Relaxed structures from a DFT study of a stack of α-In2Se3-type In2S3 (fourfold side up), α-In2Se3-type In2S3 (fourfold side down) and α-In2Se3-type In2S3 (fourfold side down) (bottom to top) in AcBbA BcCaB CaAbC stacking; sites lettered from the bottom, anions in capitals

They can include metastable forms, forms that only their symmetry keeps from distorting, and reference structures, such as a clean host or a free molecule. Many lattices were held, and may come from another functional.

A free-standing sheet (6 In and 9 S atoms), relaxed in r2SCAN+rVV10:
15
Lattice="3.3495 -1.9338 0 3.3495 1.9338 0 0 0 40" pbc="T T F"
S 0 0 7.455
In 4.466 0 8.658
S 2.233 0 10.288
In 2.233 0 12.671
S 0 0 13.815
S 2.233 0 16.837
In 4.466 0 17.977
S 4.466 0 20.363
In 0 0 21.987
S 2.233 0 23.192
S 4.466 0 26.175
In 0 0 27.315
S 0 0 29.7
In 2.233 0 31.327
S 4.466 0 32.533

A free-standing sheet (6 In and 9 S atoms), relaxed in rev-vdW-DF2:
15
Lattice="3.3693 -1.9453 0 3.3693 1.9453 0 0 0 40" pbc="T T F"
S 0 0 7.446
In 4.492 0 8.668
S 2.246 0 10.295
In 2.246 0 12.7
S 0 0 13.866
S 2.246 0 16.822
In 4.492 0 17.982
S 4.492 0 20.392
In 0 0 22.009
S 2.246 0 23.238
S 4.492 0 26.11
In 0 0 27.269
S 0 0 29.679
In 2.246 0 31.301
S 4.492 0 32.527

A free-standing sheet (6 In and 9 S atoms), relaxed in optB86b-vdW:
15
Lattice="3.3621 -1.9411 0 3.3621 1.9411 0 0 0 40" pbc="T T F"
S 0 0 7.442
In 4.483 0 8.666
S 2.241 0 10.292
In 2.241 0 12.696
S 0 0 13.865
S 2.241 0 16.819
In 4.483 0 17.981
S 4.483 0 20.389
In 0 0 22.007
S 2.241 0 23.237
S 4.483 0 26.114
In 0 0 27.277
S 0 0 29.684
In 2.241 0 31.306
S 4.483 0 32.534

A free-standing sheet (6 In and 9 S atoms), relaxed in LDA:
15
Lattice="3.3121 -1.9122 0 3.3121 1.9122 0 0 0 40" pbc="T T F"
S 0 0 7.725
In 4.416 0 8.931
S 2.208 0 10.522
In 2.208 0 12.895
S 0 0 14.046
S 2.208 0 16.871
In 4.416 0 18.017
S 4.416 0 20.395
In 0 0 21.978
S 2.208 0 23.194
S 4.416 0 25.927
In 0 0 27.073
S 0 0 29.45
In 2.208 0 31.037
S 4.416 0 32.247
